Relaxed surfaces of NaSc6RhI12 (R-3)

Miller indices refer to the conventional cell with roughly a = 14.8 Å, c = 10.4 Å. A slab's termination, or an adsorbate's site, needn't be the most stable one. Unless it was free, the lattice is the bulk crystal's, which may come from another functional.

A (11-20) slab (24 I, 2 Na, 2 Rh and 12 Sc atoms), relaxed in r2SCAN+rVV10:
40
Lattice="9.2497 0 0 3.8677 9.6193 0 0 0 30.453" pbc="T T F"
I 10.224 5.193 7.592
I 4.662 3.689 8.628
I 3.765 7.625 9.158
Sc 1.971 3.316 9.594
I 8.456 2.34 9.737
Sc 10.444 6.587 10.1
I 7.465 6.278 10.411
I 2.917 0.858 10.872
Sc 4.511 5.401 10.969
Na 3.901 9.592 11.508
Rh 1.97 4.779 11.6
I 10.236 8.72 12.046
Sc 8.662 4.143 12.064
I 5.733 3.311 12.632
Sc 2.769 2.868 13.033
I 4.756 7.222 13.264
Sc 11.229 6.369 13.554
I 9.351 1.963 13.848
I 8.48 5.927 14.472
I 3.673 0.417 14.895
I 2.935 4.349 15.558
I 11.245 8.458 15.981
I 6.507 2.802 16.605
Sc 8.496 8.016 16.9
I 5.72 7.162 17.189
Sc 3.838 1.897 17.42
I 0.874 1.454 17.821
Sc 7.195 0.622 18.389
I 9.489 5.665 18.407
Na 6.574 4.793 18.945
Rh 8.505 9.606 18.853
Sc 5.965 8.983 19.484
I 3.691 3.907 19.582
I 12.26 8.106 20.042
Sc 9.281 7.797 20.353
I 7.402 2.425 20.716
Sc 4.637 1.449 20.859
I 6.71 6.759 21.295
I 1.947 1.076 21.826
I 9.501 9.191 22.861

A (11-20) slab with CO added as an adsorbate (1 C, 24 I, 2 Na, 1 O, 2 Rh and 12 Sc atoms), relaxed in r2SCAN+rVV10 with the first 33 atoms held:
42
Lattice="9.2497 0 0 3.8677 9.6193 0 0 0 30.453" pbc="T T F"
I 10.224 5.193 6.342
I 4.662 3.689 7.378
I 3.765 7.625 7.908
Sc 1.971 3.316 8.344
I 8.456 2.34 8.487
Sc 10.444 6.587 8.85
I 7.465 6.278 9.161
I 2.917 0.858 9.622
Sc 4.511 5.401 9.719
Rh 1.97 4.779 10.35
Na 3.901 9.592 10.258
Sc 8.662 4.143 10.814
I 10.236 8.72 10.796
I 5.733 3.311 11.382
Sc 2.769 2.868 11.783
I 4.756 7.222 12.014
Sc 11.229 6.369 12.304
I 9.351 1.963 12.598
I 8.48 5.927 13.222
I 3.673 0.417 13.645
I 2.935 4.349 14.308
I 11.245 8.458 14.731
I 6.507 2.802 15.355
Sc 8.496 8.016 15.65
I 5.72 7.162 15.939
Sc 3.838 1.897 16.17
I 0.874 1.454 16.571
Sc 7.195 0.622 17.139
I 9.489 5.665 17.157
Rh 8.505 9.606 17.603
Na 6.574 4.793 17.695
Sc 5.965 8.983 18.234
I 3.691 3.907 18.332
I 12.275 8.131 18.787
Sc 9.297 7.757 19.16
I 7.402 2.433 19.468
Sc 4.636 1.444 19.605
I 6.665 6.767 20.054
C 10.057 5.968 20.542
I 1.943 1.089 20.571
O 10.391 5.115 21.198
I 9.485 9.241 21.644

A (11-20) slab with CO added as an adsorbate (1 C, 24 I, 2 Na, 1 O, 2 Rh and 12 Sc atoms), relaxed in r2SCAN+rVV10 with the first 33 atoms held:
42
Lattice="9.2497 0 0 3.8677 9.6193 0 0 0 30.453" pbc="T T F"
I 10.224 5.193 6.342
I 4.662 3.689 7.378
I 3.765 7.625 7.908
Sc 1.971 3.316 8.344
I 8.456 2.34 8.487
Sc 10.444 6.587 8.85
I 7.465 6.278 9.161
I 2.917 0.858 9.622
Sc 4.511 5.401 9.719
Rh 1.97 4.779 10.35
Na 3.901 9.592 10.258
Sc 8.662 4.143 10.814
I 10.236 8.72 10.796
I 5.733 3.311 11.382
Sc 2.769 2.868 11.783
I 4.756 7.222 12.014
Sc 11.229 6.369 12.304
I 9.351 1.963 12.598
I 8.48 5.927 13.222
I 3.673 0.417 13.645
I 2.935 4.349 14.308
I 11.245 8.458 14.731
I 6.507 2.802 15.355
Sc 8.496 8.016 15.65
I 5.72 7.162 15.939
Sc 3.838 1.897 16.17
I 0.874 1.454 16.571
Sc 7.195 0.622 17.139
I 9.489 5.665 17.157
Rh 8.505 9.606 17.603
Na 6.574 4.793 17.695
Sc 5.965 8.983 18.234
I 3.691 3.907 18.332
I 12.26 8.099 18.784
Sc 9.275 7.8 19.099
I 7.439 2.417 19.447
Sc 4.646 1.471 19.662
I 6.708 6.747 20.051
I 1.919 1.044 20.579
C 4.681 2.937 21.537
I 9.522 9.151 21.625
O 4.695 3.639 22.418
